Relaxed structures from a DFT study of an adatom of Se on free-standing monolayer 1T-PtSe2

They can include metastable forms and reference structures, such as a clean host or a free molecule. Learned potentials proposed many of the starting structures, and made any amorphous part.

A slab (Pt25Se51, charge -1, net moment 1 μB), relaxed in r2SCAN+rVV10:
76
Lattice="18.4222 0 0 -9.2111 15.9541 0 0 0 19" pbc="T T F"
Se 1.901 1.096 7.05
Se 12.831 1.102 7.043
Se 7.37 10.564 7.046
Se 5.543 1.066 7.072
Se 9.197 1.066 7.072
Se 16.579 1.056 7.132
Se -0.002 4.251 7.1
Se 3.695 4.264 7.073
Se 7.369 4.255 7.071
Se 11.045 4.265 7.071
Se 14.743 4.251 7.1
Se -1.841 7.444 7.092
Se 1.843 7.446 7.09
Se 5.523 7.431 7.073
Se 9.217 7.43 7.071
Se 12.898 7.446 7.089
Se -3.682 10.636 7.091
Se 0.003 10.636 7.092
Se 3.687 10.642 7.101
Se 11.055 10.641 7.101
Se -5.529 13.825 7.101
Se -1.84 13.826 7.09
Se 1.85 13.824 7.101
Se 5.535 13.833 7.134
Se 9.211 13.828 7.129
Pt 0.047 0.024 8.427
Pt 3.695 0.003 8.408
Pt 7.37 0 8.409
Pt 11.046 0.004 8.408
Pt 14.687 0.032 8.434
Pt -1.841 3.19 8.438
Pt 1.851 3.196 8.409
Pt 5.529 3.191 8.398
Pt 9.211 3.191 8.396
Pt 12.89 3.197 8.408
Pt -3.682 6.381 8.418
Pt 0.001 6.381 8.417
Pt 3.686 6.381 8.409
Pt 7.37 6.38 8.398
Pt 11.055 6.382 8.408
Pt -5.524 9.572 8.417
Pt -1.84 9.572 8.417
Pt 1.844 9.573 8.418
Pt 5.528 9.563 8.409
Pt 9.214 9.563 8.407
Pt 7.374 12.707 8.428
Pt -7.366 12.763 8.441
Pt -3.682 12.762 8.417
Pt 0.003 12.763 8.418
Pt 3.687 12.764 8.44
Se 3.693 2.13 9.727
Se 7.371 2.128 9.724
Se 11.048 2.131 9.725
Se -1.84 5.326 9.748
Se 1.845 5.322 9.741
Se 5.529 5.317 9.725
Se 9.212 5.317 9.723
Se 12.895 5.324 9.741
Se -3.681 8.509 9.741
Se 0.001 8.509 9.741
Se 3.684 8.505 9.741
Se 7.372 8.501 9.726
Se 11.059 8.505 9.741
Se -5.515 11.694 9.75
Se -1.84 11.698 9.741
Se 1.837 11.695 9.749
Se -3.678 14.888 9.741
Se -0.004 14.889 9.742
Se 7.383 14.887 9.713
Se 0.022 2.138 9.753
Se 14.718 2.144 9.756
Se 5.53 11.676 9.753
Se 9.215 11.675 9.755
Se -7.347 14.901 9.754
Se 3.662 14.903 9.756
Se 7.472 14.868 11.957

A slab (Pt25Se51, charge -1, net moment 1 μB), relaxed in r2SCAN+rVV10:
76
Lattice="18.4222 0 0 -9.2111 15.9541 0 0 0 19" pbc="T T F"
Se 3.808 4.326 7.082
Se 7.388 4.261 7.142
Se 11.029 4.277 7.137
Se 5.542 7.459 7.142
Se 7.376 10.605 7.137
Se 5.512 1.061 7.18
Se 9.213 1.063 7.17
Se 12.907 1.059 7.205
Se 14.728 4.253 7.198
Se -1.84 7.431 7.2
Se 1.833 7.434 7.18
Se 12.905 7.446 7.181
Se 9.224 7.453 7.151
Se -3.685 10.636 7.183
Se -0.005 10.631 7.176
Se 3.684 10.638 7.169
Se 11.059 10.644 7.18
Se -5.538 13.837 7.2
Se -1.849 13.825 7.175
Se 1.839 13.826 7.177
Se 5.528 13.839 7.205
Se 9.205 13.819 7.197
Se 1.802 1.088 7.271
Se 16.57 1.058 7.268
Se 0 4.209 7.272
Pt 3.678 0.008 8.533
Pt 7.365 0.002 8.495
Pt 1.907 3.229 8.521
Pt 5.544 3.203 8.476
Pt 9.215 3.193 8.485
Pt 12.874 3.195 8.491
Pt 0.004 6.372 8.533
Pt 3.703 6.391 8.476
Pt 7.378 6.388 8.469
Pt 11.055 6.385 8.489
Pt 14.738 6.377 8.521
Pt -5.525 9.574 8.506
Pt -1.842 9.569 8.508
Pt 1.841 9.569 8.495
Pt 5.53 9.575 8.485
Pt 9.215 9.572 8.488
Pt 7.362 12.743 8.49
Pt -3.688 12.765 8.507
Pt -0.004 12.761 8.499
Pt 3.679 12.761 8.505
Pt 11.049 12.766 8.52
Pt 1.837 15.951 8.506
Pt 16.554 3.179 8.586
Pt 5.515 15.948 8.567
Pt 9.187 15.938 8.585
Se 7.371 2.13 9.815
Se 11.044 2.128 9.822
Se 3.719 2.156 9.827
Se 1.885 5.334 9.828
Se 5.544 5.328 9.795
Se 9.211 5.32 9.802
Se 12.879 5.315 9.824
Se -3.684 8.512 9.837
Se 0.005 8.517 9.833
Se 3.688 8.51 9.815
Se 7.371 8.508 9.802
Se 11.053 8.509 9.824
Se -5.524 11.7 9.837
Se -1.843 11.7 9.827
Se 1.836 11.694 9.821
Se 5.522 11.692 9.822
Se 9.2 11.688 9.824
Se -3.675 14.891 9.833
Se -0.009 14.889 9.822
Se 14.691 2.137 9.886
Se -1.848 5.327 9.869
Se 7.353 14.845 9.886
Se -7.364 14.881 9.868
Se 3.656 14.874 9.851
Se -0.171 2.028 10.044
Se 17.101 1.364 11.918

A slab (Pt25Se51, charge -1, net moment 1 μB), relaxed in HSE06:
76
Lattice="18.4601 0 0 -9.23 15.9869 0 0 0 19" pbc="T T F"
Se 1.903 1.1 7.062
Se 5.551 1.07 7.082
Se 9.215 1.07 7.081
Se 12.851 1.107 7.05
Se -0.004 4.258 7.11
Se 3.701 4.273 7.084
Se 7.383 4.264 7.08
Se 11.065 4.274 7.08
Se 14.773 4.259 7.109
Se 5.534 7.448 7.084
Se 9.233 7.446 7.081
Se -1.845 7.459 7.095
Se 1.847 7.461 7.096
Se 12.923 7.46 7.095
Se 7.384 10.586 7.057
Se -3.692 10.659 7.095
Se 0.003 10.659 7.096
Se 3.695 10.665 7.11
Se 11.076 10.663 7.108
Se -5.543 13.854 7.109
Se -1.845 13.856 7.095
Se 1.854 13.854 7.109
Se 16.613 1.055 7.157
Se 5.55 13.864 7.159
Se 9.225 13.858 7.152
Pt 0.049 0.025 8.426
Pt 3.703 0.003 8.395
Pt 7.383 0 8.395
Pt 11.065 0.005 8.394
Pt 14.714 0.034 8.429
Pt -1.846 3.199 8.43
Pt 1.854 3.204 8.397
Pt 5.54 3.199 8.387
Pt 9.227 3.199 8.385
Pt 12.912 3.206 8.393
Pt -3.691 6.395 8.4
Pt 0 6.395 8.401
Pt 3.692 6.395 8.397
Pt 7.384 6.393 8.386
Pt 11.076 6.396 8.394
Pt -5.536 9.592 8.4
Pt -1.845 9.592 8.396
Pt 1.847 9.593 8.401
Pt 5.537 9.582 8.396
Pt 9.233 9.581 8.394
Pt 7.39 12.732 8.427
Pt -7.38 12.788 8.429
Pt -3.69 12.789 8.401
Pt 0.001 12.79 8.401
Pt 3.693 12.79 8.43
Se 0.023 2.149 9.722
Se 3.7 2.135 9.693
Se 7.384 2.133 9.691
Se 11.068 2.137 9.69
Se 14.741 2.157 9.723
Se -1.846 5.343 9.712
Se 1.846 5.336 9.707
Se 5.539 5.329 9.692
Se 9.23 5.329 9.69
Se 12.921 5.338 9.705
Se -3.689 8.528 9.7
Se -0.002 8.528 9.701
Se 3.687 8.523 9.706
Se 7.386 8.518 9.691
Se 11.083 8.523 9.704
Se -5.524 11.716 9.712
Se -1.845 11.721 9.701
Se 1.835 11.718 9.713
Se 5.535 11.693 9.721
Se 9.239 11.691 9.722
Se -7.354 14.93 9.722
Se -3.686 14.917 9.706
Se -0.007 14.918 9.705
Se 3.658 14.934 9.722
Se 7.4 14.918 9.709
Se 7.499 14.892 11.95

A slab (Pt25Se51, charge -2), relaxed in r2SCAN+rVV10:
76
Lattice="18.4222 0 0 -9.2111 15.9541 0 0 0 19" pbc="T T F"
Se 7.37 10.316 6.999
Se 7.37 4.227 7.232
Se 3.726 4.264 7.215
Se 11.014 4.264 7.216
Se 1.842 7.44 7.245
Se 5.512 7.409 7.2
Se 9.228 7.409 7.2
Se 12.898 7.44 7.246
Se -3.684 10.653 7.242
Se 0.002 10.653 7.242
Se 3.692 10.663 7.233
Se 11.048 10.663 7.234
Se 1.823 1.076 7.326
Se 5.519 1.058 7.275
Se 9.221 1.058 7.276
Se 12.917 1.075 7.327
Se -0.012 4.24 7.322
Se 14.752 4.24 7.323
Se -1.842 7.451 7.255
Se -5.536 13.849 7.281
Se -1.841 13.838 7.262
Se 1.854 13.85 7.282
Se 16.581 1.078 7.426
Se 5.575 13.897 7.372
Se 9.164 13.896 7.372
Pt 7.37 6.374 8.528
Pt 5.532 9.551 8.509
Pt 9.208 9.552 8.51
Pt 7.37 12.717 8.546
Pt 3.677 0.006 8.621
Pt 7.37 0.001 8.596
Pt 11.063 0.006 8.622
Pt 1.858 3.215 8.598
Pt 5.529 3.19 8.579
Pt 9.21 3.19 8.58
Pt 12.882 3.215 8.599
Pt -3.683 6.396 8.594
Pt 0.001 6.396 8.594
Pt 3.684 6.377 8.563
Pt 11.055 6.377 8.563
Pt -5.534 9.583 8.555
Pt -1.841 9.585 8.568
Pt 1.851 9.583 8.555
Pt -3.688 12.771 8.583
Pt 0.006 12.771 8.584
Pt 3.704 12.774 8.599
Pt 11.036 12.774 8.598
Pt -0.002 0.035 8.735
Pt 14.742 0.035 8.736
Pt -1.841 3.215 8.699
Se 7.37 8.501 9.825
Se 5.569 11.658 9.84
Se 9.17 11.659 9.84
Se 7.37 2.129 9.918
Se 3.692 2.15 9.925
Se 11.048 2.15 9.927
Se 1.841 5.339 9.924
Se 5.532 5.329 9.875
Se 9.208 5.329 9.875
Se 12.899 5.339 9.924
Se -3.689 8.533 9.892
Se 0.007 8.533 9.891
Se 3.688 8.521 9.88
Se 11.052 8.521 9.881
Se -5.528 11.692 9.897
Se -1.841 11.703 9.9
Se 1.845 11.691 9.896
Se -3.68 14.887 9.923
Se -0.003 14.887 9.924
Se 0.027 2.183 10.039
Se 14.713 2.184 10.038
Se -1.841 5.38 9.955
Se -7.35 14.877 9.971
Se 3.667 14.876 9.972
Se 7.37 15.123 10.265
Se 16.586 0.771 12.001

A slab (Pt25Se51, charge -2), relaxed in r2SCAN+rVV10:
76
Lattice="18.4222 0 0 -9.2111 15.9541 0 0 0 19" pbc="T T F"
Se 12.6 1.235 6.988
Se 5.549 1.096 7.218
Se 9.167 1.071 7.198
Se 14.755 4.238 7.23
Se 7.341 4.272 7.231
Se 11.026 4.29 7.198
Se -1.83 7.438 7.24
Se 9.195 7.411 7.218
Se 12.888 7.452 7.244
Se 0.013 10.63 7.24
Se -1.851 13.832 7.244
Se 1.866 13.822 7.23
Se 1.84 1.043 7.327
Se 0.012 4.237 7.28
Se 3.672 4.252 7.276
Se 1.849 7.442 7.263
Se 5.523 7.458 7.276
Se -3.682 10.636 7.253
Se 3.707 10.636 7.28
Se 7.387 10.649 7.327
Se 11.045 10.657 7.322
Se -5.549 13.825 7.323
Se 16.616 0.99 7.368
Se 5.609 13.833 7.368
Se 9.221 13.822 7.427
Pt 11.033 0.018 8.505
Pt 14.697 0.024 8.539
Pt 9.2 3.198 8.525
Pt 12.871 3.201 8.505
Pt 3.71 0.003 8.6
Pt 7.361 0.004 8.562
Pt 1.841 3.183 8.622
Pt 5.523 3.195 8.58
Pt 16.577 3.172 8.595
Pt 0.001 6.376 8.583
Pt 3.682 6.384 8.596
Pt 7.364 6.384 8.58
Pt 11.047 6.388 8.562
Pt 14.74 6.372 8.552
Pt -5.516 9.568 8.592
Pt -1.834 9.568 8.566
Pt 1.849 9.576 8.583
Pt 5.533 9.579 8.622
Pt 9.222 9.551 8.6
Pt -3.674 12.758 8.593
Pt 0.01 12.768 8.552
Pt 3.7 12.777 8.595
Pt -7.351 12.754 8.7
Pt 7.398 12.751 8.736
Pt -9.185 15.936 8.736
Se 11.043 2.134 9.82
Se 14.678 2.112 9.833
Se 3.669 14.952 9.833
Se 3.705 2.124 9.927
Se 7.378 2.128 9.874
Se -1.854 5.322 9.895
Se 1.838 5.326 9.924
Se 5.525 5.32 9.919
Se 9.216 5.312 9.873
Se 12.903 5.312 9.878
Se -3.669 8.494 9.889
Se 0 8.51 9.899
Se 3.676 8.51 9.924
Se 7.382 8.494 9.927
Se 11.071 8.504 9.924
Se -1.82 11.695 9.889
Se 1.833 11.709 9.895
Se -3.67 14.879 9.925
Se 0.01 14.889 9.879
Se -0.007 2.153 9.97
Se -5.476 11.671 9.954
Se 5.501 11.694 9.97
Se 9.244 11.65 10.038
Se -7.31 14.888 10.039
Se 7.567 14.777 10.267
Se 8.941 13.985 12.012

A slab (Pt25Se51, charge -2), relaxed in r2SCAN+rVV10:
76
Lattice="18.4222 0 0 -9.2111 15.9541 0 0 0 19" pbc="T T F"
Se 3.974 4.422 6.994
Se 5.502 1.058 7.232
Se 9.219 1.068 7.243
Se 7.409 4.26 7.198
Se 11.029 4.286 7.216
Se 1.824 7.427 7.231
Se 5.551 7.477 7.198
Se 9.237 7.461 7.229
Se -0.013 10.628 7.238
Se 3.691 10.641 7.242
Se 7.383 10.6 7.215
Se -1.856 13.82 7.238
Se 1.84 13.826 7.25
Se 12.918 1.062 7.32
Se 14.74 4.233 7.326
Se -1.854 7.425 7.279
Se 12.907 7.441 7.274
Se -3.692 10.632 7.259
Se 11.056 10.649 7.273
Se -5.55 13.827 7.279
Se 5.536 13.848 7.32
Se 9.194 13.841 7.325
Se 1.761 1.072 7.37
Se 16.571 1.059 7.426
Se -0.034 4.181 7.371
Pt 1.884 3.215 8.545
Pt 5.546 3.207 8.507
Pt 3.708 6.391 8.507
Pt 7.378 6.387 8.524
Pt 3.669 0.012 8.597
Pt 7.358 0.003 8.551
Pt 9.218 3.194 8.561
Pt 12.87 3.193 8.598
Pt 0.003 6.362 8.597
Pt 11.055 6.385 8.578
Pt 14.739 6.373 8.621
Pt -5.525 9.573 8.593
Pt -1.844 9.566 8.58
Pt 1.839 9.562 8.551
Pt 5.532 9.578 8.56
Pt 9.215 9.573 8.577
Pt 7.358 12.741 8.597
Pt -3.691 12.765 8.58
Pt -0.009 12.758 8.563
Pt 3.674 12.758 8.59
Pt 11.046 12.769 8.62
Pt 1.832 15.949 8.59
Pt 16.554 3.173 8.736
Pt 5.509 15.944 8.698
Pt 9.182 15.941 8.735
Se 3.702 2.186 9.838
Se 1.901 5.305 9.838
Se 5.536 5.324 9.823
Se 7.36 2.124 9.879
Se 11.04 2.115 9.922
Se 9.201 5.318 9.872
Se 12.874 5.314 9.925
Se -3.681 8.516 9.921
Se 0.01 8.514 9.894
Se 3.677 8.504 9.878
Se 7.363 8.501 9.872
Se 11.054 8.51 9.916
Se -5.519 11.7 9.921
Se -1.842 11.7 9.896
Se 1.826 11.685 9.886
Se 5.509 11.695 9.922
Se 9.197 11.684 9.924
Se -3.675 14.897 9.894
Se -0.022 14.884 9.887
Se 14.679 2.123 10.038
Se -1.836 5.343 9.971
Se 7.337 14.842 10.038
Se -7.345 14.884 9.97
Se 3.634 14.862 9.951
Se -0.197 2.013 10.266
Se 16.844 1.215 12.006

A slab (Pt25Se51), relaxed in HSE06:
76
Lattice="18.4601 0 0 -9.23 15.9869 0 0 0 19" pbc="T T F"
Se 1.831 1.048 7.134
Se 5.515 1.049 7.14
Se 9.207 1.049 7.138
Se 12.898 1.049 7.14
Se 16.582 1.048 7.134
Se -0.023 4.259 7.134
Se 3.691 4.263 7.124
Se 7.365 4.25 7.125
Se 11.049 4.25 7.125
Se 14.723 4.262 7.125
Se -1.866 7.45 7.14
Se 1.82 7.449 7.14
Se 9.207 7.447 7.119
Se 5.517 7.451 7.125
Se 12.896 7.45 7.125
Se -3.712 10.647 7.138
Se -0.023 10.646 7.143
Se 3.665 10.647 7.138
Se 7.359 10.641 7.125
Se 11.054 10.641 7.125
Se -5.558 13.843 7.14
Se -1.868 13.841 7.143
Se 1.821 13.841 7.143
Se 5.511 13.843 7.14
Se 9.207 13.817 7.124
Pt 1.846 3.198 8.434
Pt 5.523 3.187 8.432
Pt 9.207 3.184 8.433
Pt 12.891 3.187 8.432
Pt 16.567 3.198 8.434
Pt -0.023 6.383 8.449
Pt 3.675 6.387 8.432
Pt 7.363 6.383 8.426
Pt 11.05 6.383 8.426
Pt 14.738 6.387 8.432
Pt -1.869 9.58 8.444
Pt 1.822 9.58 8.444
Pt 5.515 9.579 8.433
Pt 9.207 9.576 8.426
Pt 12.899 9.579 8.433
Pt -3.715 12.776 8.444
Pt -0.023 12.776 8.447
Pt 3.668 12.776 8.444
Pt 7.359 12.768 8.432
Pt 11.054 12.768 8.432
Pt 9.207 15.946 8.434
Pt -5.56 15.973 8.448
Pt -1.869 15.973 8.444
Pt 1.822 15.973 8.444
Pt 5.513 15.973 8.449
Se -0.024 2.118 9.659
Se 3.677 2.129 9.741
Se 7.361 2.122 9.74
Se 11.052 2.122 9.74
Se 14.736 2.128 9.741
Se -1.882 5.318 9.741
Se 1.836 5.318 9.741
Se 5.522 5.32 9.734
Se 9.207 5.318 9.73
Se 12.891 5.32 9.734
Se -3.718 8.512 9.74
Se -0.023 8.514 9.749
Se 3.672 8.512 9.74
Se 7.363 8.512 9.73
Se 11.051 8.512 9.73
Se -5.564 11.708 9.74
Se -1.87 11.71 9.748
Se 1.824 11.71 9.748
Se 5.517 11.708 9.74
Se 9.207 11.702 9.734
Se -7.412 14.896 9.741
Se -3.714 14.907 9.749
Se -0.023 14.909 9.748
Se 3.668 14.907 9.749
Se 7.365 14.896 9.741
Se -0.025 2.117 11.881

A slab (Pt25Se51), relaxed in HSE06:
76
Lattice="18.4601 0 0 -9.23 15.9869 0 0 0 19" pbc="T T F"
Se 9.213 1.088 7.519
Se 12.902 1.077 7.49
Se 11.03 4.286 7.519
Se 14.745 4.269 7.49
Se -1.819 7.443 7.547
Se 12.891 7.459 7.519
Se 1.871 13.835 7.547
Se 16.656 1.038 7.644
Se 7.325 4.267 7.625
Se 1.87 7.436 7.626
Se 9.194 7.504 7.625
Se 0.031 10.636 7.571
Se 3.722 10.644 7.626
Se -3.678 10.659 7.584
Se -1.842 13.837 7.584
Se 5.465 1.064 7.687
Se 0.052 4.221 7.668
Se 3.65 4.206 7.733
Se 5.531 7.461 7.654
Se 7.409 10.717 7.733
Se 11.038 10.717 7.686
Se 5.597 13.825 7.668
Se -5.519 13.841 7.775
Se 1.79 0.939 8.028
Se 9.308 13.961 8.028
Pt 11.069 0.005 8.814
Pt 12.893 3.21 8.797
Pt 14.757 6.392 8.814
Pt 14.716 0.014 8.878
Pt 9.218 3.203 8.856
Pt 16.573 3.23 8.878
Pt 0.004 6.386 8.908
Pt 7.375 6.396 8.941
Pt 11.062 6.398 8.856
Pt -1.823 9.569 8.863
Pt 1.86 9.58 8.906
Pt 12.936 9.564 8.872
Pt 0.028 12.776 8.863
Pt 3.698 12.785 8.908
Pt -1.817 15.984 8.872
Pt 5.528 3.184 8.995
Pt 3.691 6.384 8.965
Pt 5.544 9.593 8.965
Pt 9.233 9.602 8.995
Pt -3.627 12.748 8.958
Pt 1.828 3.182 9.102
Pt 7.385 12.808 9.102
Pt -7.292 12.737 9.157
Pt -5.449 15.929 9.157
Pt 18.279 0.1 9.321
Se 11.074 2.133 10.116
Se 14.7 2.167 10.134
Se 12.917 5.324 10.116
Se -3.678 8.492 10.142
Se 0.034 14.92 10.143
Se 7.428 2.11 10.208
Se 9.246 5.316 10.19
Se -1.895 5.355 10.161
Se -0.002 8.52 10.19
Se 3.688 8.525 10.24
Se 11.114 8.494 10.207
Se -1.769 11.675 10.196
Se 1.847 11.722 10.19
Se 3.641 14.945 10.161
Se 5.548 5.329 10.272
Se 1.828 5.375 10.285
Se 7.386 8.512 10.272
Se -5.401 11.58 10.296
Se 5.486 11.71 10.285
Se -3.502 14.868 10.296
Se 3.727 2.128 10.398
Se -0.153 2.331 10.394
Se 9.248 11.691 10.397
Se 7.13 14.949 10.393
Se -6.592 14.46 10.793
Se -8.459 15.537 11.51

A slab (Pt25Se51, charge -1, net moment 1 μB), relaxed in HSE06:
76
Lattice="18.4601 0 0 -9.23 15.9869 0 0 0 19" pbc="T T F"
Se 3.818 4.336 7.094
Se 5.516 1.059 7.197
Se 9.225 1.061 7.187
Se 12.926 1.056 7.23
Se 7.401 4.268 7.158
Se 11.047 4.281 7.159
Se 14.755 4.254 7.226
Se -1.851 7.441 7.221
Se 1.829 7.445 7.197
Se 5.55 7.473 7.158
Se 9.239 7.466 7.17
Se 12.926 7.457 7.202
Se -0.013 10.648 7.193
Se 7.385 10.624 7.159
Se -3.7 10.653 7.201
Se 3.685 10.656 7.187
Se 11.075 10.663 7.202
Se -1.861 13.849 7.193
Se 1.836 13.849 7.196
Se 9.216 13.849 7.226
Se -5.558 13.861 7.221
Se 5.531 13.864 7.23
Se 1.791 1.08 7.301
Se 16.594 1.055 7.301
Se -0.015 4.208 7.301
Pt 3.678 0.005 8.531
Pt 1.907 3.232 8.512
Pt 5.554 3.208 8.467
Pt 9.227 3.196 8.482
Pt 12.893 3.197 8.492
Pt -0.003 6.38 8.531
Pt 3.709 6.403 8.467
Pt 7.389 6.398 8.464
Pt 11.071 6.395 8.488
Pt 14.762 6.386 8.522
Pt -1.853 9.584 8.504
Pt 1.838 9.584 8.49
Pt 5.535 9.591 8.482
Pt 9.228 9.588 8.488
Pt 12.918 9.59 8.505
Pt -3.703 12.787 8.504
Pt -0.013 12.782 8.494
Pt 3.678 12.781 8.504
Pt 7.369 12.765 8.492
Pt 11.065 12.788 8.522
Pt -1.858 15.984 8.49
Pt 1.832 15.979 8.504
Pt 16.576 3.176 8.598
Pt 5.515 15.974 8.572
Pt 9.192 15.964 8.599
Se 7.381 2.128 9.789
Se 11.057 2.127 9.799
Se 3.726 2.16 9.797
Se -1.858 5.338 9.849
Se 1.887 5.344 9.797
Se 5.551 5.336 9.766
Se 9.223 5.327 9.777
Se 12.899 5.322 9.803
Se -3.698 8.526 9.813
Se -0.002 8.531 9.807
Se 3.688 8.525 9.789
Se 7.379 8.521 9.777
Se 11.07 8.523 9.801
Se -5.541 11.719 9.813
Se -1.854 11.719 9.801
Se 1.83 11.712 9.795
Se 5.524 11.709 9.799
Se 9.212 11.707 9.803
Se -7.383 14.907 9.849
Se -3.689 14.917 9.807
Se -0.018 14.913 9.795
Se 3.65 14.897 9.831
Se 14.707 2.134 9.872
Se 7.355 14.868 9.872
Se -0.214 2.008 10.058
Se 17.085 1.335 11.906

A slab (Pt25Se51, charge -1, net moment 1 μB), relaxed in HSE06:
76
Lattice="18.4601 0 0 -9.23 15.9869 0 0 0 19" pbc="T T F"
Se 9.217 1.087 7.509
Se 12.911 1.076 7.486
Se 11.038 4.286 7.506
Se 14.754 4.268 7.486
Se -1.822 7.447 7.535
Se 12.897 7.461 7.51
Se 1.87 13.842 7.534
Se 7.329 4.254 7.61
Se 1.874 7.44 7.623
Se 9.21 7.513 7.611
Se -3.675 10.65 7.568
Se 0.038 10.636 7.561
Se 3.724 10.644 7.623
Se -1.83 13.845 7.568
Se 16.663 1.037 7.655
Se 5.476 1.068 7.692
Se 0.05 4.217 7.667
Se 3.652 4.206 7.735
Se 5.538 7.46 7.654
Se 7.414 10.721 7.734
Se 11.043 10.711 7.692
Se -5.501 13.836 7.736
Se 5.603 13.835 7.666
Se 1.798 0.94 8.045
Se 9.315 13.961 8.045
Pt 11.074 0.005 8.807
Pt 9.223 3.205 8.845
Pt 12.897 3.212 8.79
Pt 11.066 6.398 8.846
Pt 14.762 6.395 8.807
Pt 14.721 0.016 8.882
Pt 16.576 3.23 8.883
Pt 0.004 6.39 8.902
Pt 7.38 6.397 8.933
Pt -5.515 9.561 8.866
Pt -1.82 9.569 8.853
Pt 1.864 9.582 8.903
Pt -3.624 12.75 8.939
Pt 0.034 12.778 8.852
Pt 3.698 12.788 8.901
Pt -1.807 15.983 8.866
Pt 5.534 3.193 8.992
Pt 3.697 6.391 8.964
Pt 5.543 9.59 8.963
Pt 9.232 9.599 8.992
Pt 1.828 3.184 9.107
Pt 7.386 12.811 9.105
Pt -7.277 12.752 9.163
Pt -5.451 15.914 9.163
Pt 18.272 0.11 9.337
Se 11.079 2.135 10.108
Se 14.7 2.171 10.137
Se 12.921 5.325 10.108
Se -3.664 8.489 10.14
Se 0.047 14.916 10.139
Se 7.434 2.113 10.197
Se 9.248 5.318 10.176
Se -1.888 5.361 10.161
Se 0.001 8.522 10.187
Se 3.681 8.532 10.25
Se 11.117 8.493 10.197
Se -1.768 11.679 10.184
Se 1.85 11.725 10.187
Se 3.643 14.942 10.16
Se 5.54 5.33 10.274
Se 1.829 5.38 10.281
Se 7.384 8.524 10.274
Se -5.389 11.586 10.281
Se 5.485 11.713 10.28
Se -3.497 14.86 10.281
Se 3.733 2.153 10.397
Se -0.15 2.349 10.41
Se 9.229 11.678 10.396
Se 7.121 14.941 10.408
Se -6.579 14.457 10.806
Se -8.447 15.553 11.514

A slab (Pt25Se51, charge -2), relaxed in HSE06:
76
Lattice="18.4601 0 0 -9.23 15.9869 0 0 0 19" pbc="T T F"
Se 4.063 4.477 6.958
Se 7.44 4.274 7.215
Se 5.575 7.503 7.215
Se 5.512 1.058 7.251
Se 9.237 1.071 7.265
Se 11.063 4.293 7.251
Se -1.862 7.439 7.313
Se 1.826 7.442 7.251
Se 9.267 7.482 7.255
Se 12.939 7.457 7.309
Se -0.016 10.648 7.261
Se 7.403 10.632 7.251
Se -3.701 10.653 7.291
Se 3.7 10.662 7.265
Se 11.081 10.674 7.31
Se -1.863 13.847 7.261
Se -5.564 13.853 7.313
Se 1.842 13.853 7.273
Se 1.747 1.063 7.42
Se 12.943 1.062 7.351
Se -0.052 4.179 7.42
Se 14.777 4.24 7.368
Se 5.545 13.876 7.351
Se 9.214 13.875 7.368
Se 16.601 1.059 7.479
Pt 5.573 3.222 8.488
Pt 3.731 6.413 8.488
Pt 7.401 6.405 8.52
Pt 3.676 0.016 8.604
Pt 7.372 0.003 8.55
Pt 1.877 3.215 8.557
Pt 9.239 3.201 8.565
Pt 12.896 3.197 8.611
Pt 0.005 6.373 8.604
Pt 11.081 6.399 8.587
Pt 14.771 6.386 8.637
Pt -5.535 9.594 8.606
Pt -1.847 9.585 8.588
Pt 1.842 9.58 8.55
Pt 5.545 9.598 8.565
Pt 9.237 9.595 8.587
Pt -3.699 12.792 8.588
Pt -0.011 12.783 8.564
Pt 3.678 12.781 8.594
Pt 7.371 12.768 8.611
Pt 11.07 12.797 8.637
Pt 1.832 15.979 8.594
Pt 5.511 15.972 8.713
Pt 16.575 3.171 8.774
Pt 9.187 15.967 8.774
Se 3.723 2.204 9.799
Se 1.924 5.32 9.799
Se 5.553 5.338 9.785
Se 7.378 2.126 9.857
Se 11.059 2.114 9.909
Se 9.22 5.329 9.854
Se 12.9 5.324 9.918
Se -3.686 8.535 9.912
Se 0.014 8.533 9.875
Se 3.684 8.524 9.857
Se 7.379 8.518 9.854
Se 11.078 8.527 9.905
Se -5.527 11.725 9.912
Se -1.844 11.725 9.879
Se 1.826 11.706 9.865
Se 5.514 11.718 9.909
Se 9.215 11.707 9.918
Se -3.68 14.93 9.875
Se -0.025 14.913 9.866
Se 3.629 14.885 9.938
Se 14.687 2.123 10.031
Se -1.836 5.359 9.968
Se -7.353 14.915 9.968
Se 7.336 14.856 10.031
Se -0.253 1.985 10.314
Se 16.873 1.215 12.042
